Relaxed crystal structures

ZnC4O4N6H10Cl2 (P21/c), relaxed in HSE06+D3:
{"group": "P2_1/c", "cell": {"a": 8.043, "b": 7.281, "c": 11.492, "beta": 125.14}, "sites": [["Zn", "2a", 0, 0, 0], ["C", "4e", 0.1588, 0.1631, 0.4486], ["C", "4e", 0.2354, 0.049, 0.8744], ["O", "4e", 0.0789, 0.233, 0.5042], ["O", "4e", 0.1494, 0.5588, 0.4074], ["N", "4e", 0.173, 0.5168, 0.9422], ["N", "4e", 0.2398, 0.2365, 0.8913], ["N", "4e", 0.3298, 0.5108, 0.3179], ["H", "4e", 0.1021, 0.5985, 0.9724], ["H", "4e", 0.2289, 0.5718, 0.8905], ["H", "4e", 0.2926, 0.1866, 0.3446], ["H", "4e", 0.3274, 0.6473, 0.2987], ["H", "4e", 0.4114, 0.0699, 0.7966], ["Cl", "4e", 0.3282, 0.5564, 0.7409]]}

Zn2C8O8N12H20ICl3 (P1), relaxed in HSE06+D3:
{"group": "P1", "cell": {"a": 7.316, "b": 8.215, "c": 9.786, "alpha": 80.98, "beta": 89.63, "gamma": 90.78}, "sites": [["Zn", "1a", -0.0012, 0.0025, 0.0011], ["Zn", "1a", 0.5093, 0.5006, 0.5368], ["C", "1a", 0.8389, 0.2889, 0.5667], ["C", "1a", 0.1785, 0.6984, 0.4561], ["C", "1a", 0.3359, 0.2111, 0.9416], ["C", "1a", 0.6545, 0.8056, 0.0407], ["C", "1a", 0.9328, 0.6472, 0.1136], ["C", "1a", 0.0501, 0.3593, 0.8769], ["C", "1a", 0.4717, 0.8383, 0.3808], ["C", "1a", 0.5488, 0.1408, 0.636], ["O", "1a", 0.7723, 0.4255, 0.5221], ["O", "1a", 0.2425, 0.5714, 0.5246], ["O", "1a", 0.2653, 0.0759, -0.0084], ["O", "1a", 0.7297, 0.9397, 0.993], ["O", "1a", 0.4455, 0.2604, 0.6128], ["O", "1a", 0.5753, 0.7251, 0.4275], ["O", "1a", 0.9422, 0.2419, 0.9098], ["O", "1a", 0.0488, 0.7583, 0.0827], ["N", "1a", 0.4749, 0.7871, 0.0426], ["N", "1a", 0.515, 0.232, 0.9341], ["N", "1a", 1.0007, 0.718, 0.4408], ["N", "1a", 0.0171, 0.2657, 0.5663], ["N", "1a", 0.7481, 0.6671, 0.0937], ["N", "1a", 0.2368, 0.348, 0.8916], ["N", "1a", 0.2841, 0.8283, 0.3919], ["N", "1a", 0.7355, 0.1515, 0.618], ["N", "1a", 0.4838, 0.9904, 0.6816], ["N", "1a", 0.5366, -0.0203, 0.3135], ["N", "1a", 0.9923, 0.5078, 0.8229], ["N", "1a", -0.0223, 0.4955, 0.17], ["H", "1a", 0.3964, 0.8879, 0.0156], ["H", "1a", 0.5966, 0.134, 0.9637], ["H", "1a", 0.9147, 0.6236, 0.4783], ["H", "1a", 0.1017, 0.3644, 0.5396], ["H", "1a", 0.4147, 0.6802, 0.087], ["H", "1a", 0.5709, 0.341, 0.8901], ["H", "1a", 0.9516, 0.821, 0.383], ["H", "1a", 0.0692, 0.1569, 0.6112], ["H", "1a", 0.8098, 0.051, 0.6584], ["H", "1a", 0.212, 0.9233, 0.339], ["H", "1a", 0.3136, 0.4483, 0.8502], ["H", "1a", 0.6668, 0.5693, 0.1357], ["H", "1a", 0.3481, 0.9748, 0.7033], ["H", "1a", 0.6738, -0.0032, 0.3004], ["H", "1a", 0.8567, 0.5248, 0.8069], ["H", "1a", 0.1106, 0.4703, 0.1918], ["H", "1a", 0.8857, 0.4027, 0.1936], ["H", "1a", 0.0741, 0.6086, 0.8], ["H", "1a", 0.4578, 0.0794, 0.2849], ["H", "1a", 0.5624, 0.8894, 0.7007], ["I", "1a", 0.4331, 0.3912, 0.2598], ["Cl", "1a", 0.5588, 0.5936, 0.7567], ["Cl", "1a", 0.9669, 0.07, 0.2385], ["Cl", "1a", 0.0488, 0.9128, 0.7601]]}

PbZnC8O8N12H20Cl4 (P-1), relaxed in HSE06+D3:
{"group": "P-1", "cell": {"a": 7.284, "b": 8.311, "c": 9.797, "alpha": 97.48, "beta": 94.19, "gamma": 93.08}, "sites": [["Pb", "1a", 0, 0, 0], ["Zn", "1h", 0.5, 0.5, 0.5], ["C", "2i", 0.0556, 0.6007, 0.8582], ["C", "2i", 0.1433, 0.2977, 0.4457], ["C", "2i", 0.3496, 0.7429, 0.9619], ["C", "2i", 0.4165, 0.1505, 0.3787], ["O", "2i", 0.0499, 0.2919, 0.1079], ["O", "2i", 0.225, 0.4307, 0.4926], ["O", "2i", 0.2839, 0.8504, 0.0394], ["O", "2i", 0.4656, 0.7352, 0.5909], ["N", "2i", 0.0082, 0.5456, 0.2027], ["N", "2i", 0.0384, 0.7235, 0.5578], ["N", "2i", 0.2312, 0.1629, 0.3956], ["N", "2i", 0.2457, 0.6219, 0.8763], ["N", "2i", 0.4608, 0.0035, 0.3272], ["N", "2i", 0.4686, 0.2653, 0.0441], ["H", "2i", 0.0717, 0.3595, 0.7788], ["H", "2i", 0.1055, 0.8274, 0.6054], ["H", "2i", 0.1109, 0.6253, 0.5297], ["H", "2i", 0.1456, 0.0633, 0.36], ["H", "2i", 0.1469, 0.5652, 0.2238], ["H", "2i", 0.3192, 0.5363, 0.8236], ["H", "2i", 0.3686, 0.9097, 0.2932], ["H", "2i", 0.388, 0.1959, 0.9689], ["H", "2i", 0.4065, 0.0135, 0.6924], ["H", "2i", 0.4142, 0.3574, 0.1029], ["Cl", "2i", 0.121, 0.0817, 0.7436], ["Cl", "2i", 0.4539, 0.5931, 0.2702]]}

ZnGeC8O8N12H20Cl4 (P-1), relaxed in HSE06+D3:
{"group": "P-1", "cell": {"a": 7.308, "b": 8.17, "c": 9.635, "alpha": 97.68, "beta": 92.1, "gamma": 91.59}, "sites": [["Zn", "1a", 0, 0, 0], ["Ge", "1h", 0.5, 0.5, 0.5], ["C", "2i", 0.0662, 0.3546, 0.1214], ["C", "2i", 0.1487, 0.7288, 0.5511], ["C", "2i", 0.3454, 0.2051, 0.0517], ["C", "2i", 0.4385, 0.883, 0.6311], ["O", "2i", 0.0466, 0.7618, 0.9095], ["O", "2i", 0.2151, 0.6038, 0.4861], ["O", "2i", 0.2691, 0.072, 0.9989], ["O", "2i", 0.4536, 0.2296, 0.399], ["N", "2i", 0.0146, 0.5034, 0.1748], ["N", "2i", 0.0307, 0.2601, 0.4377], ["N", "2i", 0.2505, 0.8646, 0.6134], ["N", "2i", 0.252, 0.3417, 0.105], ["N", "2i", 0.4744, 0.7754, 0.9411], ["N", "2i", 0.4991, 0.0328, 0.6866], ["H", "2i", 0.0869, 0.1615, 0.3821], ["H", "2i", 0.1004, 0.6028, 0.1993], ["H", "2i", 0.1079, 0.362, 0.4742], ["H", "2i", 0.1196, 0.4795, 0.8065], ["H", "2i", 0.1752, 0.9579, 0.6613], ["H", "2i", 0.3337, 0.4408, 0.1461], ["H", "2i", 0.3642, 0.9489, 0.2922], ["H", "2i", 0.3974, 0.8746, 0.9705], ["H", "2i", 0.4134, 0.6696, 0.8921], ["H", "2i", 0.4187, 0.1313, 0.7064], ["Cl", "2i", 0.0593, 0.9096, 0.2372], ["Cl", "2i", 0.4134, 0.4177, 0.7558]]}

ZnNiC8O8N12H20Cl4 (P-1), no spin, relaxed in HSE06+D3:
{"group": "P-1", "cell": {"a": 7.253, "b": 8.232, "c": 9.652, "alpha": 104.45, "beta": 89.02, "gamma": 90.59}, "sites": [["Zn", "1a", 0, 0, 0], ["Ni", "1h", 0.5, 0.5, 0.5], ["C", "2i", 0.0478, 0.3652, 0.1321], ["C", "2i", 0.1834, 0.6999, 0.5536], ["C", "2i", 0.3375, 0.2105, 0.0611], ["C", "2i", 0.4733, 0.8447, 0.6263], ["O", "2i", 0.0597, 0.7566, 0.8968], ["O", "2i", 0.2523, 0.5574, 0.505], ["O", "2i", 0.268, 0.0693, 1.0096], ["O", "2i", 0.4273, 0.2828, 0.4097], ["N", "2i", -0.0136, 0.5194, 0.1874], ["N", "2i", -0.0045, 0.2766, 0.4486], ["N", "2i", 0.2862, 0.8396, 0.6102], ["N", "2i", 0.2357, 0.3528, 0.1135], ["N", "2i", 0.4826, 0.768, 0.9299], ["N", "2i", 0.5452, -0.0065, 0.6826], ["H", "2i", 0.0468, 0.1629, 0.3975], ["H", "2i", 0.0672, 0.6228, 0.2023], ["H", "2i", 0.0838, 0.3746, 0.4801], ["H", "2i", 0.152, 0.4603, 0.8011], ["H", "2i", 0.2121, 0.9449, 0.657], ["H", "2i", 0.3133, 0.4589, 0.1516], ["H", "2i", 0.3174, 0.9954, 0.2975], ["H", "2i", 0.3997, 0.8684, 0.9669], ["H", "2i", 0.4285, 0.6517, 0.8915], ["H", "2i", 0.4717, 0.1019, 0.7109], ["Cl", "2i", 0.031, 0.9178, 0.2386], ["Cl", "2i", 0.4465, 0.38, 0.7707]]}

Zn2C8O8N12H20BrCl3 (P1), relaxed in HSE06+D3:
{"group": "P1", "cell": {"a": 7.296, "b": 8.114, "c": 9.58, "alpha": 81.24, "beta": 89.96, "gamma": 90.39}, "sites": [["Zn", "1a", -0.0002, 0.0015, 0.0011], ["Zn", "1a", 0.5036, 0.5001, 0.5142], ["C", "1a", 0.8376, 0.2894, 0.557], ["C", "1a", 0.169, 0.7056, 0.4513], ["C", "1a", 0.3369, 0.2109, 0.9463], ["C", "1a", 0.6596, 0.7969, 0.0478], ["C", "1a", 0.9433, 0.6427, 0.1213], ["C", "1a", 0.0499, 0.3605, 0.8756], ["C", "1a", 0.4591, 0.8524, 0.3769], ["C", "1a", 0.549, 0.1396, 0.6296], ["O", "1a", 0.7689, 0.4253, 0.5057], ["O", "1a", 0.2366, 0.573, 0.5117], ["O", "1a", 0.2667, 0.0757, 0.0003], ["O", "1a", 0.7318, 0.9319, 0.9954], ["O", "1a", 0.4429, 0.2587, 0.6006], ["O", "1a", 0.5652, 0.7352, 0.4142], ["O", "1a", 0.942, 0.2423, 0.9085], ["O", "1a", 0.0547, 0.7585, 0.0899], ["N", "1a", 0.4797, 0.7776, 0.0525], ["N", "1a", 0.5164, 0.2313, 0.9388], ["N", "1a", 0.99, 0.7262, 0.4417], ["N", "1a", 0.0168, 0.2679, 0.5607], ["N", "1a", 0.757, 0.6582, 0.103], ["N", "1a", 0.237, 0.3486, 0.8917], ["N", "1a", 0.2715, 0.8409, 0.3913], ["N", "1a", 0.7361, 0.1514, 0.6121], ["N", "1a", 0.4872, 0.9888, 0.6821], ["N", "1a", 0.5208, 0.0004, 0.3175], ["N", "1a", 0.9911, 0.5104, 0.8198], ["N", "1a", -0.003, 0.4912, 0.1776], ["H", "1a", 0.3996, 0.8788, 0.0238], ["H", "1a", 0.5981, 0.1316, 0.9691], ["H", "1a", 0.9065, 0.6275, 0.4745], ["H", "1a", 0.0996, 0.368, 0.5316], ["H", "1a", 0.4222, 0.67, 0.1007], ["H", "1a", 0.5718, 0.3395, 0.89], ["H", "1a", 0.9373, 0.8324, 0.3879], ["H", "1a", 0.0708, 0.1597, 0.6096], ["H", "1a", 0.812, 0.0516, 0.6564], ["H", "1a", 0.1965, 0.939, 0.3428], ["H", "1a", 0.3139, 0.4482, 0.8468], ["H", "1a", 0.6781, 0.5595, 0.1478], ["H", "1a", 0.3511, 0.9726, 0.7025], ["H", "1a", 0.6575, 0.0172, 0.3005], ["H", "1a", 0.855, 0.5274, 0.8018], ["H", "1a", 0.1322, 0.4708, 0.1975], ["H", "1a", 0.9119, 0.392, 0.199], ["H", "1a", 0.0723, 0.6125, 0.798], ["H", "1a", 0.4407, 0.102, 0.2934], ["H", "1a", 0.5671, 0.8868, 0.7027], ["Br", "1a", 0.4394, 0.4039, 0.2574], ["Cl", "1a", 0.5578, 0.59, 0.7469], ["Cl", "1a", 0.9535, 0.0822, 0.2413], ["Cl", "1a", 0.0535, 0.9129, 0.7599]]}

ZnBeC8O8N12H20Cl4 (P-1), relaxed in HSE06+D3:
{"group": "P-1", "cell": {"a": 7.223, "b": 8.038, "c": 9.533, "alpha": 78.13, "beta": 87.44, "gamma": 89.71}, "sites": [["Zn", "1a", 0, 0, 0], ["Be", "1h", 0.5, 0.5, 0.5], ["C", "2i", 0.0417, 0.6322, 0.13], ["C", "2i", 0.1851, 0.3064, 0.553], ["C", "2i", 0.336, 0.7855, 0.0538], ["C", "2i", 0.4707, 0.1666, 0.6232], ["O", "2i", 0.0649, 0.2457, 0.903], ["O", "2i", 0.262, 0.4474, 0.5087], ["O", "2i", 0.2689, 0.9257, 0.9985], ["O", "2i", 0.4365, 0.6997, 0.411], ["N", "2i", 0.0048, 0.2833, 0.5511], ["N", "2i", 0.0221, 0.5217, 0.8111], ["N", "2i", 0.2314, 0.644, 0.1119], ["N", "2i", 0.2841, 0.1642, 0.6064], ["N", "2i", 0.4542, 0.9813, 0.3225], ["N", "2i", 0.4834, 0.2367, 0.9399], ["H", "2i", 0.048, 0.8321, 0.4017], ["H", "2i", 0.0577, 0.3731, 0.2068], ["H", "2i", 0.0851, 0.6194, 0.4784], ["H", "2i", 0.1613, 0.5405, 0.794], ["H", "2i", 0.2092, 0.0576, 0.6518], ["H", "2i", 0.3067, 0.5406, 0.1585], ["H", "2i", 0.3171, 0.9897, 0.303], ["H", "2i", 0.399, 0.1345, 0.9722], ["H", "2i", 0.4313, 0.3499, 0.8909], ["H", "2i", 0.4736, 0.9077, 0.7021], ["Cl", "2i", 0.0378, 0.0796, 0.2422], ["Cl", "2i", 0.4591, 0.6119, 0.7425]]}

ZnSnC8O8N12H20Cl4 (P-1), relaxed in HSE06+D3:
{"group": "P-1", "cell": {"a": 7.314, "b": 8.267, "c": 9.737, "alpha": 97.42, "beta": 94.01, "gamma": 91.97}, "sites": [["Zn", "1a", 0, 0, 0], ["Sn", "1h", 0.5, 0.5, 0.5], ["C", "2i", 0.0755, 0.3502, 0.1215], ["C", "2i", 0.1475, 0.7483, 0.5469], ["C", "2i", 0.3506, 0.2021, 0.0537], ["C", "2i", 0.44, 0.8954, 0.6379], ["O", "2i", 0.0392, 0.7649, 0.908], ["O", "2i", 0.2119, 0.632, 0.4755], ["O", "2i", 0.2716, 0.0692, 0.0053], ["O", "2i", 0.4547, 0.2154, 0.3938], ["N", "2i", 0.0277, 0.4976, 0.1735], ["N", "2i", 0.0323, 0.2416, 0.4437], ["N", "2i", 0.2512, 0.877, 0.6204], ["N", "2i", 0.2602, 0.3377, 0.104], ["N", "2i", 0.4689, 0.7776, 0.9413], ["N", "2i", 0.4965, 0.9575, 0.3046], ["H", "2i", 0.0875, 0.1473, 0.3862], ["H", "2i", 0.1052, 0.4853, 0.8076], ["H", "2i", 0.1132, 0.3296, 0.5007], ["H", "2i", 0.1161, 0.5944, 0.2012], ["H", "2i", 0.1779, 0.9665, 0.6705], ["H", "2i", 0.3437, 0.4371, 0.1408], ["H", "2i", 0.3588, 0.9395, 0.2833], ["H", "2i", 0.3942, 0.8758, 0.9702], ["H", "2i", 0.4048, 0.6725, 0.8947], ["H", "2i", 0.4242, 0.1394, 0.7147], ["Cl", "2i", 0.0536, 0.9044, 0.2322], ["Cl", "2i", 0.3946, 0.4198, 0.7599]]}

MgZnC8O8N12H20Cl4 (P-1), relaxed in HSE06+D3:
{"group": "P-1", "cell": {"a": 7.283, "b": 8.044, "c": 9.531, "alpha": 81.16, "beta": 89.7, "gamma": 89.73}, "sites": [["Mg", "1a", 0, 0, 0], ["Zn", "1h", 0.5, 0.5, 0.5], ["C", "2i", 0.0493, 0.3603, 0.8742], ["C", "2i", 0.1625, 0.7102, 0.449], ["C", "2i", 0.3363, 0.2101, 0.9474], ["C", "2i", 0.4501, 0.8613, 0.3748], ["O", "2i", 0.0547, 0.7609, 0.092], ["O", "2i", 0.2328, 0.5747, 0.5048], ["O", "2i", 0.2635, 0.0751, 0.0006], ["O", "2i", 0.4417, 0.2578, 0.5925], ["N", "2i", 0.0132, 0.4894, 0.182], ["N", "2i", 0.0173, 0.2694, 0.5579], ["N", "2i", 0.237, 0.3498, 0.8908], ["N", "2i", 0.2627, 0.8489, 0.392], ["N", "2i", 0.4837, 0.7709, 0.0574], ["N", "2i", 0.4905, 0.9876, 0.6819], ["H", "2i", 0.0659, 0.6143, 0.7955], ["H", "2i", 0.0725, 0.1613, 0.6091], ["H", "2i", 0.0988, 0.3705, 0.5277], ["H", "2i", 0.1497, 0.4741, 0.201], ["H", "2i", 0.1855, 0.9488, 0.346], ["H", "2i", 0.3137, 0.4495, 0.8444], ["H", "2i", 0.354, 0.9707, 0.7005], ["H", "2i", 0.4026, 0.8728, 0.0271], ["H", "2i", 0.4277, 0.6633, 0.1083], ["H", "2i", 0.4286, 0.1156, 0.2976], ["Cl", "2i", 0.0569, 0.9105, 0.756], ["Cl", "2i", 0.4437, 0.4135, 0.2596]]}

ZnSnC8O8N12H20Cl4 (P1), no spin, relaxed in HSE06+D3:
{"group": "P1", "cell": {"a": 7.358, "b": 8.276, "c": 9.641, "alpha": 98.47, "beta": 96.46, "gamma": 90.1}, "sites": [["Zn", "1a", -0.0025, -0.0022, -0.014], ["Sn", "1a", 0.5513, 0.5195, 0.5224], ["C", "1a", 0.0612, 0.3465, 0.1245], ["C", "1a", 0.9184, 0.6444, 0.8765], ["C", "1a", 0.1813, 0.7286, 0.5426], ["C", "1a", 0.9055, 0.253, 0.4336], ["C", "1a", 0.34, 0.2048, 0.0558], ["C", "1a", 0.6492, 0.8018, 0.9463], ["C", "1a", 0.451, 0.9074, 0.6284], ["C", "1a", 0.5986, 0.1219, 0.3616], ["O", "1a", 0.0304, 0.7596, 0.8954], ["O", "1a", 0.9517, 0.23, 0.0882], ["O", "1a", 0.2615, 0.6116, 0.4803], ["O", "1a", 0.855, 0.3878, 0.4864], ["O", "1a", 0.2657, 0.0718, 0.0018], ["O", "1a", 0.7286, 0.9361, 0.9879], ["O", "1a", 0.5025, 0.2405, 0.3962], ["O", "1a", 0.5682, 0.8071, 0.5926], ["N", "1a", 0.0074, 0.4918, 0.1815], ["N", "1a", 0.9651, 0.4939, 0.8273], ["N", "1a", 0.0815, 0.2189, 0.4302], ["N", "1a", 1.0023, 0.7211, 0.5463], ["N", "1a", 0.2658, 0.8719, 0.6085], ["N", "1a", 0.7873, 0.1253, 0.375], ["N", "1a", 0.2453, 0.3376, 0.1108], ["N", "1a", 0.7381, 0.6606, 0.902], ["N", "1a", 0.4703, 0.7847, 0.9432], ["N", "1a", 0.5189, 0.2274, 0.0635], ["N", "1a", 0.5242, 0.9773, 0.3046], ["N", "1a", 0.4984, 0.0568, 0.6911], ["H", "1a", 0.1215, 0.1136, 0.3753], ["H", "1a", 0.9347, 0.8123, 0.5995], ["H", "1a", 0.096, 0.4745, 0.8054], ["H", "1a", 0.8751, 0.506, 0.1992], ["H", "1a", 0.1728, 0.309, 0.4695], ["H", "1a", 0.9429, 0.6097, 0.5118], ["H", "1a", 0.0894, 0.5924, 0.2065], ["H", "1a", 0.8805, 0.3955, 0.8117], ["H", "1a", 0.1819, 0.9561, 0.6557], ["H", "1a", 0.8493, 0.0246, 0.3286], ["H", "1a", 0.3244, 0.4372, 0.1542], ["H", "1a", 0.6538, 0.5609, 0.871], ["H", "1a", 0.3862, 0.964, 0.2873], ["H", "1a", 0.6348, 0.0816, 0.7114], ["H", "1a", 0.3959, 0.8851, 0.971], ["H", "1a", 0.5975, 0.1316, 0.0312], ["H", "1a", 0.4059, 0.677, 0.9024], ["H", "1a", 0.5787, 0.3329, 0.1141], ["H", "1a", 0.4105, 0.1477, 0.7159], ["H", "1a", 0.5967, 0.8741, 0.2887], ["Cl", "1a", 0.0794, 0.8876, 0.2217], ["Cl", "1a", 0.9454, 0.0857, 0.752], ["Cl", "1a", 0.3845, 0.4256, 0.7753], ["Cl", "1a", 0.5826, 0.5842, 0.2608]]}
